Relaxed surfaces of ArXe35 (P-6m2)

Miller indices refer to the conventional cell with roughly a = 13.2 Å, c = 14.3 Å. A slab's termination, or an adsorbate's site, needn't be the most stable one. Unless it was free, the lattice is the bulk crystal's, which may come from another functional.

A (30-32) slab (4 Ar and 140 Xe atoms), relaxed in r2SCAN+rVV10 with the first 36 atoms held:
144
Lattice="12.95 0 0 0 47.8699 0 0 0 27.0151" pbc="T T F"
Xe 0 7 13.225
Xe 4.315 7.009 13.229
Xe 8.635 7.009 13.229
Xe 2.14 14.958 13.2
Xe 6.475 14.979 13.222
Xe 10.81 14.958 13.2
Xe 4.318 22.958 13.223
Xe 8.632 22.958 13.223
Xe 2.16 30.935 13.224
Xe 6.475 30.942 13.229
Xe 10.79 30.935 13.224
Xe 0 38.923 13.226
Xe 4.335 38.952 13.232
Xe 8.615 38.952 13.232
Xe 2.157 46.9 13.227
Xe 6.475 46.856 13.228
Xe 10.793 46.9 13.227
Xe 0 22.981 13.26
Xe 0 2.723 13.776
Xe 4.323 2.722 13.778
Xe 8.627 2.722 13.778
Xe 2.14 10.713 13.755
Xe 6.475 10.702 13.776
Xe 10.81 10.713 13.755
Xe 0 18.68 13.776
Xe 4.312 18.678 13.78
Xe 8.638 18.678 13.78
Xe 2.147 26.645 13.8
Xe 10.803 26.645 13.8
Xe 6.475 26.658 13.776
Xe 0 34.637 13.776
Xe 4.315 34.64 13.77
Xe 8.635 34.64 13.77
Xe 2.188 42.617 13.772
Ar 6.475 42.615 13.776
Xe 10.762 42.617 13.772
Xe 0 6.147 7.076
Xe 4.314 6.155 7.08
Xe 8.636 6.155 7.08
Xe 6.475 13.994 7.1
Xe 4.315 22.041 7.079
Xe 8.635 22.041 7.079
Xe 0 22.057 7.073
Xe 2.233 30.034 7.069
Xe 10.717 30.034 7.069
Xe 0 38.004 7.07
Xe 4.319 38.031 7.077
Xe 8.631 38.031 7.077
Xe 2.163 45.944 7.111
Xe 6.475 45.941 7.113
Xe 10.787 45.944 7.111
Xe 2.124 13.828 7.208
Xe 10.826 13.828 7.208
Ar 6.475 30.115 7.518
Xe 0 0.769 9.845
Xe 2.131 8.82 9.846
Xe 10.819 8.82 9.846
Xe 0 16.629 9.841
Xe 4.314 16.697 9.825
Xe 8.636 16.697 9.825
Xe 0 32.674 9.835
Xe 2.155 40.659 9.841
Xe 10.795 40.659 9.841
Xe 4.317 0.753 9.857
Xe 8.633 0.753 9.857
Xe 6.475 8.755 9.859
Xe 2.157 24.687 9.86
Xe 6.475 24.682 9.852
Xe 10.793 24.687 9.86
Xe 4.32 32.682 9.856
Xe 8.63 32.682 9.856
Xe 6.475 40.666 9.883
Xe 2.161 4.484 10.461
Xe 6.475 4.466 10.46
Xe 10.789 4.484 10.461
Xe 4.311 12.433 10.526
Xe 8.639 12.433 10.526
Xe 2.149 20.398 10.47
Xe 6.475 20.4 10.471
Xe 10.801 20.398 10.47
Xe 0 28.395 10.457
Xe 4.32 28.388 10.478
Xe 8.63 28.388 10.478
Xe 2.16 36.385 10.474
Xe 6.475 36.388 10.472
Xe 10.79 36.385 10.474
Xe 4.335 44.327 10.53
Xe 8.615 44.327 10.53
Xe 0 44.351 10.496
Ar 0 12.454 10.629
Xe 2.159 5.256 16.538
Xe 6.475 5.261 16.54
Xe 10.791 5.256 16.538
Xe 0 13.245 16.538
Xe 4.312 13.241 16.522
Xe 8.638 13.241 16.522
Xe 6.475 21.211 16.533
Xe 4.317 29.19 16.549
Xe 8.633 29.19 16.549
Xe 2.163 37.18 16.53
Xe 6.475 37.169 16.536
Xe 10.787 37.18 16.53
Xe 0 45.146 16.516
Xe 4.336 45.122 16.489
Xe 8.614 45.122 16.489
Xe 2.134 21.256 16.56
Xe 10.816 21.256 16.56
Xe 0 29.151 16.551
Ar 0 24.972 16.92
Xe 6.475 0.966 17.15
Xe 0 8.964 17.145
Xe 4.313 8.966 17.144
Xe 8.637 8.966 17.144
Xe 2.16 16.945 17.137
Xe 10.79 16.945 17.137
Xe 4.292 24.897 17.116
Xe 8.658 24.897 17.116
Xe 2.155 32.89 17.145
Xe 6.475 32.895 17.148
Xe 10.795 32.89 17.145
Xe 0 40.876 17.141
Xe 4.337 40.889 17.111
Xe 8.613 40.889 17.111
Xe 2.163 0.966 17.151
Xe 10.787 0.966 17.151
Xe 6.475 16.933 17.154
Xe 0 3.602 19.928
Xe 4.317 3.606 19.93
Xe 8.633 3.606 19.93
Xe 2.159 11.602 19.928
Xe 6.475 11.61 19.917
Xe 10.791 11.602 19.928
Xe 0 19.522 19.949
Xe 4.316 19.575 19.927
Xe 8.634 19.575 19.927
Xe 2.134 27.37 19.87
Xe 10.816 27.37 19.87
Xe 6.475 27.493 19.919
Xe 0 35.537 19.921
Xe 4.315 35.526 19.928
Xe 8.635 35.526 19.928
Xe 2.163 43.52 19.903
Xe 6.475 43.525 19.921
Xe 10.787 43.52 19.903

A (11-22) slab (3 Ar and 105 Xe atoms), relaxed in r2SCAN+rVV10 with the first 66 atoms held:
108
Lattice="19.142 0 0 0 22.4301 0 0 0 31.8025" pbc="T T F"
Xe 18.814 4.985 11.923
Xe 9.242 8.722 11.926
Xe 18.78 12.451 11.918
Xe 9.251 16.2 11.93
Xe 18.819 19.937 11.932
Xe 9.258 1.236 11.964
Xe 3.729 3.732 12.723
Xe 13.309 7.504 12.714
Xe 3.727 11.219 12.726
Xe 13.314 14.93 12.709
Xe 3.735 18.694 12.718
Xe 13.281 22.426 12.744
Xe 17.353 1.244 13.514
Xe 7.783 4.986 13.514
Xe 17.332 8.744 13.494
Xe 7.789 12.459 13.52
Xe 17.36 16.201 13.52
Xe 7.811 19.959 13.54
Xe 2.274 0.004 14.308
Xe 11.829 3.715 14.325
Xe 2.266 7.479 14.316
Xe 11.861 11.211 14.29
Xe 2.271 14.947 14.311
Xe 11.834 18.719 14.32
Xe 6.363 1.236 15.116
Xe 15.892 4.985 15.104
Xe 6.324 8.722 15.102
Xe 15.884 12.451 15.07
Xe 6.328 16.2 15.111
Xe 15.901 19.937 15.108
Ar 10.381 0 15.901
Xe 0.81 3.738 15.901
Xe 10.381 7.477 15.901
Xe 0.81 11.215 15.901
Xe 10.381 14.953 15.901
Xe 0.81 18.692 15.901
Xe 14.399 1.236 16.687
Xe 4.87 4.985 16.698
Xe 14.438 8.722 16.7
Xe 4.878 12.451 16.732
Xe 14.434 16.2 16.691
Xe 4.861 19.937 16.694
Xe 18.488 0.004 17.494
Xe 8.933 3.715 17.477
Xe 18.496 7.479 17.486
Xe 8.901 11.211 17.512
Xe 18.491 14.947 17.492
Xe 8.928 18.719 17.482
Xe 3.409 1.244 18.289
Xe 12.979 4.986 18.288
Xe 3.43 8.744 18.308
Xe 12.973 12.459 18.282
Xe 3.402 16.201 18.283
Xe 12.951 19.959 18.263
Xe 17.033 3.732 19.079
Xe 7.453 7.504 19.088
Xe 17.035 11.219 19.076
Xe 7.448 14.93 19.094
Xe 17.027 18.694 19.085
Xe 7.481 22.426 19.058
Xe 11.504 1.236 19.839
Xe 1.948 4.985 19.879
Xe 11.52 8.722 19.877
Xe 1.982 12.451 19.884
Xe 11.511 16.2 19.873
Xe 1.943 19.937 19.871
Xe 4.029 1.229 7.031
Xe 17.636 18.645 7.855
Xe 8.114 22.422 7.87
Xe 12.171 1.255 8.678
Xe 2.561 4.995 8.661
Xe 2.582 19.912 8.682
Xe 6.653 3.743 9.491
Xe 16.145 14.827 9.48
Xe 6.65 18.671 9.488
Xe 16.225 22.424 9.491
Xe 1.131 1.244 10.3
Xe 10.704 5.003 10.287
Xe 1.092 8.752 10.26
Xe 1.116 16.164 10.29
Xe 10.727 19.918 10.282
Xe 5.196 -0.001 11.109
Xe 14.773 3.759 11.095
Xe 5.185 7.497 11.081
Xe 5.185 14.922 11.069
Xe 14.76 18.668 11.107
Ar 14.821 11.268 11.421
Ar 5.941 11.268 20.382
Xe 15.566 -0.001 20.694
Xe 5.989 3.759 20.707
Xe 15.577 7.497 20.721
Xe 15.577 14.922 20.734
Xe 6.002 18.668 20.695
Xe 0.489 1.244 21.502
Xe 10.058 5.003 21.515
Xe 0.528 8.752 21.542
Xe 0.504 16.164 21.512
Xe 10.035 19.918 21.521
Xe 14.109 3.743 22.312
Xe 4.617 14.827 22.322
Xe 14.112 18.671 22.315
Xe 4.537 22.424 22.312
Xe 8.591 1.255 23.125
Xe 18.201 4.995 23.141
Xe 18.18 19.912 23.121
Xe 3.126 18.645 23.947
Xe 12.648 22.422 23.933
Xe 16.733 1.229 24.771

A (30-32) slab (4 Ar and 140 Xe atoms), relaxed in r2SCAN+rVV10 with the first 36 atoms held:
144
Lattice="12.95 0 0 0 47.8699 0 0 0 27.5103" pbc="T T F"
Xe 0 7 13.18
Xe 4.315 7.009 13.183
Xe 8.635 7.009 13.183
Xe 2.14 14.958 13.155
Xe 6.475 14.979 13.176
Xe 10.81 14.958 13.155
Xe 0 22.981 13.215
Xe 4.318 22.958 13.178
Xe 8.632 22.958 13.178
Xe 2.16 30.935 13.179
Xe 6.475 30.942 13.184
Xe 10.79 30.935 13.179
Xe 0 38.923 13.181
Xe 4.335 38.952 13.187
Xe 8.615 38.952 13.187
Xe 2.157 46.9 13.181
Xe 6.475 46.856 13.183
Xe 10.793 46.9 13.181
Xe 0 2.723 13.731
Xe 4.323 2.722 13.733
Xe 8.627 2.722 13.733
Xe 2.14 10.713 13.71
Xe 6.475 10.702 13.731
Xe 10.81 10.713 13.71
Xe 0 18.68 13.731
Xe 4.312 18.678 13.735
Xe 8.638 18.678 13.735
Xe 6.475 26.658 13.731
Xe 0 34.637 13.731
Xe 4.315 34.64 13.725
Xe 8.635 34.64 13.725
Xe 2.188 42.617 13.727
Ar 6.475 42.615 13.731
Xe 10.762 42.617 13.727
Xe 2.147 26.645 13.755
Xe 10.803 26.645 13.755
Xe 1.772 13.615 7.242
Xe 8.633 0.748 9.82
Xe 0.001 0.775 9.815
Xe 4.315 0.754 9.822
Xe 6.49 8.747 9.813
Xe 2.138 8.849 9.799
Xe 10.832 8.797 9.822
Xe 12.904 16.609 9.82
Xe 4.266 16.671 9.762
Xe 8.593 16.719 9.807
Xe 2.158 24.675 9.823
Xe 6.477 24.684 9.808
Xe 10.795 24.681 9.823
Xe 0 32.669 9.814
Xe 4.317 32.669 9.811
Xe 8.633 32.669 9.811
Xe 2.156 40.649 9.803
Xe 10.794 40.648 9.803
Xe 6.475 40.67 9.866
Xe 2.161 4.513 10.367
Xe 6.475 4.475 10.382
Xe 10.787 4.494 10.375
Xe 4.34 12.446 10.443
Xe 8.706 12.47 10.359
Xe 2.135 20.396 10.384
Xe 6.453 20.415 10.381
Xe 10.788 20.41 10.386
Xe 0.001 28.397 10.391
Xe 4.314 28.398 10.391
Xe 8.636 28.399 10.391
Xe 2.16 36.391 10.388
Xe 6.475 36.395 10.382
Xe 10.79 36.391 10.389
Xe 4.332 44.343 10.441
Xe 8.618 44.341 10.443
Xe 0 44.369 10.386
Ar 0.008 12.411 10.721
Xe 6.474 5.248 16.491
Xe 2.157 5.251 16.516
Xe 10.794 5.251 16.515
Xe 0 13.232 16.514
Xe 4.32 13.22 16.518
Xe 8.629 13.22 16.519
Xe 2.139 21.241 16.515
Xe 6.475 21.213 16.514
Xe 10.81 21.241 16.515
Xe -0.001 29.15 16.507
Xe 4.32 29.195 16.509
Xe 8.629 29.196 16.509
Xe 2.164 37.176 16.516
Xe 6.478 37.161 16.513
Xe 10.784 37.17 16.508
Xe 0.007 45.142 16.515
Xe 4.328 45.125 16.495
Xe 8.616 45.13 16.483
Xe 4.317 8.945 17.041
Xe 8.634 8.945 17.042
Xe 2.16 16.93 17.048
Xe 10.79 16.93 17.048
Xe 4.288 24.912 17.04
Xe 8.661 24.912 17.04
Ar 12.948 24.913 17.035
Xe 0.003 40.866 17.044
Xe 4.344 40.887 17.01
Xe 8.613 40.884 17.027
Xe 2.161 0.978 17.06
Xe 6.474 0.972 17.054
Xe 10.791 0.976 17.062
Xe 0 8.948 17.06
Xe 6.475 16.927 17.053
Xe 2.154 32.884 17.053
Xe 6.473 32.894 17.061
Xe 10.793 32.886 17.056
Xe 2.14 27.416 19.805
Xe 6.475 27.431 19.844
Xe 10.808 27.416 19.805
Xe 10.783 43.416 19.837
Xe -0.001 3.525 19.872
Xe 4.338 3.537 19.86
Xe 8.611 3.55 19.856
Xe 6.475 11.355 19.903
Xe 2.153 11.485 19.853
Xe 10.797 11.486 19.853
Xe 0 19.453 19.858
Xe 4.313 19.454 19.855
Xe 8.637 19.454 19.855
Xe 0.004 35.438 19.862
Xe 4.304 35.428 19.869
Xe 8.63 35.429 19.869
Xe 2.165 43.315 19.883
Xe 6.485 43.415 19.858
Ar 6.474 7.15 20.021
Xe 2.23 7.238 20.432
Xe 10.725 7.242 20.433
Xe 0 15.201 20.425
Xe 4.327 15.17 20.417
Xe 8.622 15.171 20.417
Xe 2.137 23.189 20.365
Xe 6.475 23.176 20.409
Xe 10.812 23.189 20.365
Xe -0.001 31.149 20.416
Xe 4.313 31.146 20.423
Xe 8.636 31.147 20.424
Xe 6.422 39.155 20.415
Xe 10.809 39.159 20.416
Xe 0.011 47.104 20.425
Xe 4.31 47.108 20.413
Xe 8.635 47.137 20.419

A (10-10) slab (1 Ar and 35 Xe atoms), relaxed in r2SCAN+rVV10 with the first 24 atoms held:
36
Lattice="12.95 0 0 0 14.0966 0 0 0 24.2839" pbc="T T F"
Xe 4.335 0 9.629
Xe 8.615 0 9.629
Xe 4.315 7.048 9.646
Xe 8.635 7.048 9.646
Xe 0 0 9.653
Xe 0 7.048 9.653
Xe 2.16 3.519 10.9
Xe 6.475 3.528 10.901
Xe 10.79 3.519 10.9
Xe 2.16 10.577 10.9
Xe 6.475 10.568 10.901
Xe 10.79 10.577 10.9
Xe 2.147 0 13.419
Xe 6.475 0 13.391
Xe 10.803 0 13.419
Xe 2.152 7.048 13.393
Xe 6.475 7.048 13.391
Xe 10.798 7.048 13.393
Xe 4.318 3.528 14.636
Xe 8.632 3.528 14.636
Xe 4.318 10.568 14.636
Xe 8.632 10.568 14.636
Xe 0 3.49 14.658
Xe 0 10.606 14.658
Xe 0 3.525 7.096
Xe 4.317 3.53 7.091
Xe 8.633 3.53 7.091
Xe 0 10.572 7.096
Xe 4.317 10.567 7.091
Xe 8.633 10.567 7.091
Ar 0 0 16.864
Xe 4.232 0 17.203
Xe 8.718 0 17.203
Xe 0 7.048 17.191
Xe 4.317 7.048 17.196
Xe 8.633 7.048 17.196

A (0001) slab (1 Ar and 35 Xe atoms), relaxed in r2SCAN+rVV10 with the first 9 atoms held:
36
Lattice="12.95 0 0 -6.475 11.215 0 0 0 28.4058" pbc="T T F"
Xe 0 2.471 14.169
Xe 4.318 2.493 14.207
Xe 8.632 2.493 14.207
Xe -2.16 6.23 14.197
Xe 2.16 6.23 14.197
Xe 6.475 6.229 14.207
Xe -4.335 9.98 14.169
Xe 0 9.971 14.197
Xe 4.335 9.98 14.169
Xe 0 2.471 7.188
Xe 8.632 2.493 7.15
Xe -2.16 6.23 7.159
Xe 6.475 6.229 7.15
Xe -4.335 9.98 7.188
Xe 4.335 9.98 7.188
Ar 0 0 10.678
Xe 4.287 0.004 10.678
Xe 8.663 0.004 10.678
Xe 2.147 3.711 10.678
Xe 6.475 3.738 10.678
Xe 10.803 3.711 10.678
Xe 0 7.477 10.678
Xe 4.335 7.5 10.678
Xe 8.615 7.5 10.678
Xe 0 0 17.727
Xe -2.152 3.736 17.727
Xe 2.152 3.736 17.727
Xe 6.475 3.738 17.727
Xe -4.315 7.483 17.727
Xe 0 7.477 17.727
Xe 4.315 7.483 17.727
Xe -2.163 11.211 17.727
Xe 2.163 11.211 17.727
Xe 4.318 2.493 21.247
Xe 2.16 6.23 21.256
Xe 0 9.971 21.256

A (11-23) slab (3 Ar and 105 Xe atoms), relaxed in r2SCAN+rVV10 with the first 69 atoms held:
108
Lattice="22.4301 0 0 11.215 24.0009 0 0 0 30.4858" pbc="T T F"
Xe 7.477 4.14 11.593
Xe 14.953 4.14 11.593
Xe 22.43 4.14 11.593
Xe 17.445 9.705 11.915
Xe 24.923 9.702 11.906
Xe 7.5 15.252 12.238
Xe 14.926 15.258 12.234
Xe 22.434 15.291 12.21
Xe 9.971 20.827 12.54
Xe 17.444 20.833 12.548
Xe 24.901 20.81 12.517
Xe 3.736 2.398 12.857
Xe 11.211 2.389 12.864
Xe 18.698 2.392 12.862
Xe 6.23 7.961 13.181
Xe 13.708 7.953 13.175
Xe 21.195 7.961 13.216
Ar 11.215 13.52 13.495
Xe 18.692 13.52 13.495
Xe 26.168 13.52 13.495
Xe 13.708 19.087 13.814
Xe 21.195 19.078 13.774
Xe 28.66 19.079 13.809
Xe 7.483 0.647 14.128
Xe 14.951 0.641 14.132
Xe 22.426 0.65 14.126
Xe 9.971 6.213 14.45
Xe 17.444 6.207 14.442
Xe 24.901 6.229 14.473
Xe 22.434 11.749 14.78
Xe 7.5 11.788 14.752
Xe 14.926 11.782 14.756
Xe 9.98 17.302 15.063
Xe 17.445 17.335 15.074
Xe 24.923 17.338 15.084
Xe 14.953 22.9 15.396
Xe 22.43 22.9 15.396
Xe 29.907 22.9 15.396
Xe 6.23 4.464 15.718
Xe 13.708 4.462 15.709
Xe 21.195 4.497 15.73
Xe 18.715 10.011 16.041
Xe 26.141 10.017 16.037
Xe 11.219 10.05 16.013
Xe 13.686 15.57 16.32
Xe 21.186 15.587 16.343
Xe 28.659 15.592 16.351
Xe 11.211 21.149 16.667
Xe 18.698 21.152 16.665
Xe 26.166 21.158 16.66
Xe 2.493 2.712 16.978
Xe 9.98 2.721 17.019
Xe 17.445 2.72 16.984
Xe 7.477 8.279 17.298
Xe 14.953 8.279 17.298
Ar 22.43 8.279 17.298
Xe 9.98 13.838 17.577
Xe 17.445 13.839 17.612
Xe 24.923 13.847 17.617
Xe 14.951 19.401 17.935
Xe 22.426 19.41 17.929
Xe 29.913 19.407 17.931
Xe 6.229 0.967 18.245
Xe 13.686 0.989 18.276
Xe 21.186 0.972 18.253
Xe 11.219 6.509 18.583
Xe 18.715 6.547 18.555
Xe 6.23 12.094 18.877
Xe 13.708 12.097 18.887
Xe 15.004 22.241 7.036
Xe 21.201 3.828 7.354
Xe 11.207 20.508 8.338
Xe 18.814 20.454 8.353
Xe 2.516 2.079 8.668
Xe 17.431 2.071 8.651
Xe 22.433 7.663 8.989
Xe 14.973 18.745 9.64
Xe 29.882 18.759 9.616
Xe 13.675 0.312 9.923
Xe 6.269 0.328 9.951
Xe 21.184 0.324 9.965
Ar 22.349 18.79 9.993
Xe 3.755 5.898 10.267
Xe 18.686 5.906 10.28
Xe 21.17 11.498 10.572
Xe 11.214 16.957 10.929
Xe 18.718 16.973 10.899
Xe 26.118 17.027 10.868
Xe 13.719 22.578 11.244
Xe 28.648 22.573 11.243
Xe 21.193 22.562 11.251
Xe 11.215 17.65 19.229
Xe 26.147 17.647 19.249
Xe 18.726 17.648 19.262
Xe 13.715 23.227 19.569
Xe 21.178 23.236 19.577
Xe 28.646 23.253 19.571
Xe 14.979 4.767 19.937
Xe 9.966 10.322 20.216
Xe 7.471 15.888 20.517
Xe 14.977 15.899 20.523
Xe 32.399 21.479 20.846
Xe 17.474 21.463 20.867
Xe 24.893 21.48 20.869
Xe 11.226 14.136 21.816
Xe 28.646 19.725 22.146
Xe 13.733 19.709 22.153
Xe 9.974 17.959 23.458

A (21-30) slab (3 Ar and 105 Xe atoms), relaxed in r2SCAN+rVV10 with the first 48 atoms held:
108
Lattice="14.0966 0 0 0 34.2625 0 0 0 26.5794" pbc="T T F"
Xe 7.048 1.637 10.926
Xe 0 13.043 10.894
Xe 7.048 13.056 10.916
Ar 0 24.473 10.922
Xe 7.048 24.473 10.922
Xe 0 1.633 10.952
Xe 3.528 10.604 11.395
Xe 10.568 10.604 11.395
Xe 3.49 22.047 11.389
Xe 10.606 22.047 11.389
Xe 3.528 33.446 11.392
Xe 10.568 33.446 11.392
Xe 7.048 5.704 12.335
Xe 0 17.131 12.335
Xe 7.048 17.131 12.335
Xe 0 28.526 12.321
Xe 7.048 28.546 12.337
Xe 0 5.691 12.357
Xe 3.49 3.256 12.826
Xe 10.606 3.256 12.826
Xe 3.519 14.682 12.806
Xe 10.577 14.682 12.806
Xe 3.49 26.091 12.79
Xe 10.606 26.091 12.79
Xe 0 9.789 13.748
Xe 7.048 9.789 13.748
Xe 0 21.235 13.732
Xe 7.048 21.211 13.741
Xe 7.048 32.634 13.754
Xe 0 32.66 13.754
Xe 3.528 7.344 14.218
Xe 10.568 7.344 14.218
Xe 3.519 18.764 14.22
Xe 10.577 18.764 14.22
Xe 3.519 30.184 14.217
Xe 10.577 30.184 14.217
Xe 0 25.279 15.133
Ar 0 2.447 15.161
Xe 7.048 2.447 15.161
Xe 0 13.87 15.191
Xe 7.048 13.873 15.165
Xe 7.048 25.292 15.155
Xe 3.49 0.021 15.628
Xe 10.606 0.021 15.628
Xe 3.528 11.42 15.63
Xe 10.568 11.42 15.63
Xe 3.528 22.841 15.633
Xe 10.568 22.841 15.633
Xe 3.517 9.699 7.043
Xe 10.58 9.699 7.043
Xe 3.553 21.101 7.013
Xe 10.544 21.101 7.013
Xe 3.52 32.538 7.031
Xe 10.577 32.538 7.031
Xe 0 4.907 8.004
Xe 7.048 4.915 7.989
Xe 0 16.383 7.995
Xe 7.048 16.356 7.995
Xe 0 27.732 8.038
Xe 7.048 27.713 8
Xe 3.521 2.395 8.506
Xe 10.575 2.395 8.506
Xe 3.523 13.834 8.495
Xe 10.573 13.834 8.495
Xe 3.448 25.212 8.533
Xe 10.649 25.212 8.533
Xe 0 8.979 9.493
Xe 7.048 8.993 9.479
Xe 7.048 20.427 9.495
Xe 0 20.517 9.462
Xe 0 31.835 9.487
Xe 7.048 31.831 9.474
Xe 3.524 6.496 9.979
Xe 10.573 6.496 9.979
Xe 3.517 17.943 9.978
Xe 10.58 17.943 9.978
Xe 3.532 29.343 9.967
Xe 10.564 29.343 9.967
Xe 0 6.521 16.559
Xe 7.048 6.539 16.58
Xe 0 17.969 16.602
Xe 7.048 17.967 16.584
Xe 0 29.404 16.573
Xe 7.048 29.396 16.585
Xe 3.48 4.036 17.05
Xe 10.617 4.036 17.05
Xe 3.506 15.469 17.107
Xe 10.591 15.469 17.107
Xe 3.521 26.902 17.064
Xe 10.575 26.902 17.064
Xe 0 22.082 18.05
Xe 7.048 33.5 18.044
Xe 0 33.574 18.01
Xe 7.048 10.645 18.057
Xe 0 10.679 18.076
Xe 7.048 22.083 18.054
Xe 3.514 8.121 18.553
Xe 10.582 8.121 18.553
Xe 3.533 19.57 18.561
Xe 10.564 19.57 18.561
Xe 3.51 30.997 18.552
Xe 10.587 30.997 18.552
Ar 0 14.723 19.106
Xe 0 3.381 19.524
Xe 7.048 3.361 19.498
Xe 7.048 14.772 19.526
Xe 0 26.205 19.505
Xe 7.048 26.204 19.516

A (10-12) slab (2 Ar and 70 Xe atoms), relaxed in r2SCAN+rVV10 with the first 30 atoms held:
72
Lattice="12.95 0 0 0 26.4919 0 0 0 26.2923" pbc="T T F"
Xe 0 1.402 11.143
Xe 2.16 14.648 11.142
Xe 10.79 14.648 11.142
Xe 4.315 1.407 11.15
Xe 8.635 1.407 11.15
Xe 6.475 14.652 11.15
Ar 0 7.501 11.477
Xe 4.287 7.504 11.475
Xe 8.663 7.504 11.475
Xe 2.163 20.743 11.48
Xe 6.475 20.747 11.477
Xe 10.787 20.743 11.48
Xe 0 11.45 13.118
Xe 4.318 11.489 13.138
Xe 8.632 11.489 13.138
Xe 2.157 24.731 13.131
Xe 10.793 24.731 13.131
Xe 6.475 24.732 13.175
Xe 6.475 4.336 13.466
Xe 2.14 4.356 13.454
Xe 10.81 4.356 13.454
Xe 0 17.582 13.466
Xe 4.315 17.587 13.463
Xe 8.635 17.587 13.463
Xe 2.14 8.312 15.09
Xe 6.475 8.32 15.119
Xe 10.81 8.312 15.09
Xe 0 21.571 15.127
Xe 4.335 21.594 15.147
Xe 8.615 21.594 15.147
Xe 4.293 7.781 7.033
Xe 8.657 7.781 7.033
Xe 6.475 21.027 7.053
Xe 6.475 0.595 7.414
Xe 2.161 0.652 7.426
Xe 10.789 0.652 7.426
Xe 0 13.821 7.432
Xe 4.313 13.787 7.43
Xe 8.637 13.787 7.43
Xe 6.475 4.594 9.108
Xe 2.125 4.653 9.146
Xe 10.825 4.653 9.146
Xe 4.314 17.821 9.092
Xe 8.636 17.821 9.092
Xe 0 17.852 9.08
Xe 0 23.888 9.413
Xe 2.126 10.599 9.486
Xe 6.475 10.646 9.485
Xe 10.824 10.599 9.486
Xe 4.311 23.919 9.466
Xe 8.639 23.919 9.466
Xe 0 1.161 15.509
Xe 4.324 1.166 15.508
Xe 8.626 1.166 15.508
Xe 2.155 14.403 15.489
Xe 6.475 14.41 15.51
Xe 10.795 14.403 15.489
Xe 0 5.178 17.193
Xe 4.317 5.186 17.176
Xe 8.633 5.186 17.176
Xe 2.161 18.417 17.182
Xe 6.475 18.398 17.197
Xe 10.789 18.417 17.182
Ar 6.475 24.523 17.173
Xe 0 11.168 17.509
Xe 4.307 11.204 17.537
Xe 8.643 11.204 17.537
Xe 2.211 24.448 17.538
Xe 10.739 24.448 17.538
Xe 2.193 1.971 19.233
Xe 10.757 1.971 19.233
Xe 0 15.176 19.218

A (10-13) slab (3 Ar and 105 Xe atoms), relaxed in r2SCAN+rVV10 with the first 72 atoms held:
108
Lattice="12.95 0 0 6.475 36.4788 0 0 0 31.7918" pbc="T T F"
Xe 6.475 22.687 11.493
Xe 10.81 22.709 11.484
Xe 15.09 22.709 11.484
Xe 4.312 2.72 12.217
Xe 8.638 2.72 12.217
Xe 12.95 2.724 12.215
Xe 8.632 29.798 12.339
Xe 12.95 29.763 12.313
Xe 17.268 29.798 12.339
Xe 4.328 19.214 12.948
Xe 8.622 19.214 12.948
Xe 12.95 19.239 12.938
Xe 2.16 9.833 13.063
Xe 6.475 9.829 13.055
Xe 10.79 9.833 13.063
Xe 10.81 26.344 13.745
Xe 15.09 26.344 13.745
Xe 8.635 35.761 13.657
Xe 12.95 35.755 13.66
Xe 17.265 35.761 13.657
Xe 6.475 26.347 13.775
Ar 6.475 15.791 14.382
Xe 10.762 15.795 14.381
Xe 15.138 15.795 14.381
Xe 4.318 6.383 14.498
Xe 8.632 6.383 14.498
Xe 12.95 6.378 14.542
Xe 6.475 32.307 15.104
Xe 10.798 32.305 15.105
Xe 15.102 32.305 15.105
Xe 4.315 22.897 15.221
Xe 8.635 22.897 15.221
Xe 12.95 22.9 15.229
Xe 12.95 12.343 15.827
Xe 4.335 12.365 15.818
Xe 8.615 12.365 15.818
Xe 6.475 2.94 15.951
Xe 2.14 2.959 15.974
Xe 10.81 2.959 15.974
Xe 12.95 28.859 16.549
Xe 6.475 19.419 16.647
Xe 8.638 28.855 16.551
Xe 17.262 28.855 16.551
Xe 10.793 19.454 16.673
Xe 15.107 19.454 16.673
Xe 2.147 8.87 17.282
Xe 6.475 8.895 17.271
Xe 10.803 8.87 17.282
Xe 6.475 35.964 17.389
Xe 10.79 35.968 17.397
Xe 15.11 35.968 17.397
Xe 6.475 25.411 17.994
Xe 10.79 25.417 17.991
Xe 15.11 25.417 17.991
Xe 4.335 16 18.079
Xe 8.615 16 18.079
Xe 12.95 16.003 18.109
Ar 12.95 5.447 18.716
Xe 4.287 5.451 18.714
Xe 8.663 5.451 18.714
Xe 8.632 32.518 18.832
Xe 17.268 32.518 18.832
Xe 12.95 32.513 18.876
Xe 4.323 21.961 19.439
Xe 8.627 21.961 19.439
Xe 12.95 21.963 19.438
Xe 6.475 12.556 19.563
Xe 10.79 12.553 19.554
Xe 15.11 12.553 19.554
Xe 6.475 29.075 20.285
Xe 10.81 29.094 20.308
Xe 15.09 29.094 20.308
Xe 8.637 33.053 7.068
Xe 12.95 33.055 7.067
Xe 17.263 33.053 7.068
Xe 4.316 3.673 7.908
Xe 8.634 3.673 7.908
Xe 12.95 3.675 7.909
Xe 10.813 29.537 8.56
Xe 15.087 29.537 8.56
Xe 6.475 29.575 8.557
Xe 2.159 0.213 9.41
Xe 6.475 0.213 9.414
Xe 10.791 0.213 9.41
Xe 8.673 26.119 10
Xe 17.227 26.119 10
Ar 12.95 26.229 10.277
Xe 2.155 6.199 10.734
Xe 6.475 6.195 10.723
Xe 10.795 6.199 10.734
Xe 6.475 33.239 10.871
Xe 10.793 33.227 10.869
Xe 15.107 33.227 10.869
Xe 6.475 18.501 20.903
Xe 10.789 18.499 20.904
Xe 15.111 18.499 20.904
Xe 8.635 25.628 21.769
Xe 12.95 25.623 21.77
Xe 17.265 25.628 21.769
Xe 4.316 15.028 22.385
Xe 8.634 15.028 22.385
Xe 12.95 15.022 22.394
Xe 6.475 22.155 23.23
Xe 10.791 22.152 23.226
Xe 15.109 22.152 23.226
Xe 4.317 18.669 24.719
Xe 8.633 18.669 24.719
Xe 12.95 18.669 24.718
